Relaxed structures: Fm-3m HfO2(110) on Fd-3m CoCr2O4(110)

3 cells of HfO2(110) on 1 of CoCr2O4(110), with [1-1-2] along [1-10]; the film is strained by −4.9% and −4.9% in the plane and +4.6% along its normal. The learned potential PET-MAD placed the film on the substrate, for up to three pairs of terminations. DFT then relaxed up to 6 Å on each side of the interface, with the rest of the substrate held and the rest of the film rigid, and the same atoms of each slab alone.

The interface (14 Co, 28 Cr, 33 Hf and 122 O atoms), relaxed in r2SCAN+rVV10:
197
Lattice="5.8707 0 0 0 8.3025 0 0 0 56" pbc="T T F"
O 2.947 0.71 7.265
O 2.936 5.435 7.65
Cr 2.939 7.324 7.691
Co 2.937 2.014 8.667
O 1.422 3.236 8.979
O 4.452 3.236 8.98
O 1.546 7.075 9.021
O 4.326 7.072 9.026
Cr 1.599 5.065 9.054
Cr 4.272 5.063 9.057
Co 0 8.095 9.277
Cr 0.003 3.056 10.243
O 0.002 5.113 10.166
O 2.934 5.313 10.427
O 2.935 0.911 10.544
Cr 2.935 7.27 10.51
O 0 1.134 10.559
Cr 1.482 1.072 11.9
Cr 4.389 1.073 11.9
O 1.306 3.016 11.881
O 4.564 3.016 11.881
Co 2.935 4.059 11.95
Co 0 6.178 11.875
O 1.574 7.364 11.915
O 4.295 7.364 11.915
O 2.935 0.947 13.234
O 0 1.129 13.234
Cr 0 3.113 13.363
Cr 2.935 7.265 13.363
O 0 5.098 13.491
O 2.935 5.28 13.491
Co 0 0 14.831
Co 2.935 2.076 14.831
O 1.339 3.204 14.831
O 4.532 3.204 14.831
Cr 1.468 5.189 14.831
Cr 4.403 5.189 14.831
O 1.596 7.174 14.831
O 4.275 7.174 14.831
O 0 5.098 16.17
O 2.935 5.28 16.17
Cr 0 3.113 16.298
Cr 2.935 7.265 16.298
O 2.935 0.947 16.427
O 0 1.129 16.427
Cr 1.468 1.038 17.766
Cr 4.403 1.038 17.766
O 1.339 3.023 17.766
O 4.532 3.023 17.766
Co 2.935 4.151 17.766
Co 0 6.227 17.766
O 1.596 7.356 17.766
O 4.275 7.356 17.766
O 2.935 0.947 19.105
O 0 1.129 19.105
Cr 0 3.113 19.234
Cr 2.935 7.265 19.234
O 0 5.098 19.362
O 2.935 5.28 19.362
Co 0 0 20.701
Co 2.935 2.076 20.701
O 1.339 3.204 20.701
O 4.532 3.204 20.701
Cr 1.468 5.189 20.701
Cr 4.403 5.189 20.701
O 1.596 7.174 20.701
O 4.275 7.174 20.701
O 0 5.098 22.041
O 2.935 5.28 22.041
Cr 0 3.113 22.169
Cr 2.935 7.265 22.169
O 2.935 0.947 22.297
O 0 1.129 22.297
Cr 1.481 1.038 23.627
Cr 4.431 1.037 23.648
O 1.369 3.009 23.616
Co 2.974 4.107 23.608
Co 0.015 6.22 23.65
O 1.592 7.359 23.624
O 4.277 7.351 23.597
O 4.591 3.017 23.673
O 2.954 0.935 24.93
O 0.05 1.109 25.028
Cr 2.945 7.27 25.066
Cr 0.126 3.091 25.197
O 3.018 5.286 25.202
O 0.211 5.108 25.285
O 4.375 7.149 26.294
Co 3.093 2.194 26.431
Cr 4.516 5.177 26.417
O 1.528 3.272 26.496
O 4.62 3.31 26.503
Cr 1.701 5.119 26.605
Co 0.135 8.193 26.602
O 1.775 7.109 26.716
O 2.874 1.017 27.876
Cr 3.39 7.468 27.948
O 3.411 5.376 28.034
O 5.238 7.894 28.418
Hf 2.671 1.642 29.756
O 4.535 2.505 29.83
Hf 4.112 4.455 29.845
O 2.602 7.683 29.804
O 2.179 3.615 29.92
O 0.107 5.444 29.858
Hf 0.513 7.504 29.947
O 0.817 1.194 30.306
O 3.166 5.468 31.302
O 5.017 8.018 31.319
Hf 1.222 4.652 31.501
O 3.186 1.237 31.798
Hf 5.357 1.825 31.75
O 5.03 3.99 31.779
O 1.204 6.798 31.907
Hf 3.251 7.384 31.948
O 1.204 2.799 32.258
O 0.452 0.904 33.55
O 4.424 6.559 33.553
Hf 2.394 1.873 33.655
O 4.505 2.353 33.724
O 0.617 5.124 33.723
O 2.597 3.909 33.816
Hf 4.503 4.442 33.791
Hf 0.537 7.212 33.837
O 2.539 7.97 33.797
O 3.426 1.078 35.605
Hf 5.413 1.748 35.605
O 1.529 2.419 35.605
O 5.383 3.845 35.605
Hf 1.499 4.516 35.605
O 3.486 5.187 35.605
O 1.47 6.613 35.605
Hf 3.456 7.283 35.605
O 5.443 7.954 35.605
O 0.491 1.078 37.468
Hf 2.478 1.748 37.468
O 4.465 2.419 37.468
O 2.448 3.845 37.468
Hf 4.435 4.516 37.468
O 0.551 5.187 37.468
O 4.405 6.613 37.468
Hf 0.521 7.283 37.468
O 2.508 7.954 37.468
O 3.426 1.078 39.331
Hf 5.413 1.748 39.331
O 1.529 2.419 39.331
O 5.383 3.845 39.331
Hf 1.499 4.516 39.331
O 3.486 5.187 39.331
O 1.47 6.613 39.331
Hf 3.456 7.283 39.331
O 5.443 7.954 39.331
O 0.491 1.078 41.194
Hf 2.478 1.748 41.194
O 4.465 2.419 41.194
O 2.448 3.845 41.194
Hf 4.435 4.516 41.194
O 0.551 5.187 41.194
O 4.405 6.613 41.194
Hf 0.521 7.283 41.194
O 2.508 7.954 41.194
O 3.426 1.078 43.057
Hf 5.413 1.748 43.057
O 1.529 2.419 43.057
O 5.383 3.845 43.057
Hf 1.499 4.516 43.057
O 3.486 5.187 43.057
O 1.47 6.613 43.057
Hf 3.456 7.283 43.057
O 5.443 7.954 43.057
O 0.498 1.074 44.924
Hf 2.48 1.746 44.856
O 4.473 2.415 44.924
O 2.455 3.841 44.924
Hf 4.437 4.514 44.856
O 0.559 5.182 44.924
O 4.412 6.609 44.924
Hf 0.523 7.281 44.856
O 2.516 7.95 44.924
O 3.427 1.079 46.773
O 1.515 2.431 46.78
O 5.384 3.847 46.773
O 3.472 5.199 46.78
O 1.47 6.614 46.773
O 5.429 7.966 46.78
Hf 5.41 1.752 46.939
Hf 1.496 4.519 46.939
Hf 3.453 7.287 46.939
Hf 2.475 1.75 48.437
Hf 4.432 4.518 48.437
Hf 0.518 7.285 48.437
O 0.52 1.058 48.706
O 4.439 2.436 48.696
O 2.477 3.826 48.706
O 0.526 5.204 48.696
O 4.434 6.593 48.706
O 2.482 7.971 48.696

The strained slab of Fm-3m HfO2(110) alone (33 Hf and 66 O atoms), relaxed in r2SCAN+rVV10:
99
Lattice="5.8707 0 0 0 8.3025 0 0 0 32" pbc="T T F"
O 0.582 1.049 6.625
O 4.503 2.427 6.626
O 2.538 3.816 6.625
O 0.59 5.194 6.626
O 4.495 6.584 6.625
O 2.547 7.962 6.626
Hf 2.542 1.738 6.879
Hf 4.499 4.506 6.879
Hf 0.585 7.273 6.879
Hf 5.477 1.739 8.378
Hf 1.563 4.506 8.378
Hf 3.52 7.274 8.378
O 3.496 1.064 8.546
O 1.587 2.414 8.545
O 5.453 3.831 8.546
O 3.543 5.181 8.545
O 1.539 6.599 8.546
O 5.5 7.949 8.545
O 0.554 1.068 10.404
O 4.53 2.408 10.404
O 2.511 3.836 10.404
O 0.616 5.176 10.404
O 4.468 6.603 10.404
O 2.573 7.943 10.404
Hf 2.541 1.738 10.462
Hf 4.498 4.506 10.462
Hf 0.585 7.273 10.462
O 3.489 1.068 12.272
Hf 5.476 1.738 12.273
O 1.592 2.41 12.273
O 5.446 3.836 12.272
Hf 1.562 4.506 12.273
O 3.549 5.177 12.273
O 1.533 6.603 12.272
Hf 3.519 7.273 12.273
O 5.506 7.944 12.273
O 0.554 1.068 14.135
Hf 2.541 1.738 14.136
O 4.528 2.41 14.136
O 2.511 3.836 14.135
Hf 4.498 4.506 14.136
O 0.614 5.177 14.136
O 4.468 6.603 14.135
Hf 0.584 7.273 14.136
O 2.571 7.944 14.136
O 3.489 1.068 15.998
Hf 5.476 1.738 15.998
O 1.592 2.41 15.999
O 5.446 3.836 15.998
Hf 1.562 4.506 15.998
O 3.549 5.177 15.999
O 1.533 6.603 15.998
Hf 3.519 7.273 15.998
O 5.506 7.944 15.999
O 0.554 1.068 17.861
Hf 2.541 1.738 17.861
O 4.528 2.41 17.862
O 2.511 3.836 17.861
Hf 4.498 4.506 17.861
O 0.614 5.177 17.862
O 4.468 6.603 17.861
Hf 0.584 7.273 17.861
O 2.571 7.944 17.862
O 3.489 1.068 19.724
Hf 5.476 1.738 19.724
O 1.592 2.41 19.725
O 5.446 3.836 19.724
Hf 1.562 4.506 19.724
O 3.549 5.177 19.725
O 1.533 6.603 19.724
Hf 3.519 7.273 19.724
O 5.506 7.944 19.725
Hf 2.543 1.737 21.524
Hf 4.5 4.504 21.524
Hf 0.586 7.272 21.524
O 0.561 1.064 21.591
O 4.536 2.405 21.592
O 2.518 3.832 21.591
O 0.622 5.173 21.592
O 4.475 6.599 21.591
O 2.579 7.94 21.592
O 3.49 1.069 23.441
O 1.578 2.421 23.448
O 5.447 3.837 23.441
O 3.535 5.189 23.448
O 1.533 6.604 23.441
O 5.492 7.957 23.448
Hf 5.473 1.742 23.607
Hf 1.559 4.51 23.607
Hf 3.516 7.277 23.607
Hf 2.538 1.741 25.105
Hf 4.495 4.508 25.105
Hf 0.582 7.276 25.105
O 0.583 1.048 25.374
O 4.502 2.426 25.364
O 2.54 3.816 25.374
O 0.589 5.194 25.364
O 4.497 6.583 25.374
O 2.546 7.961 25.364
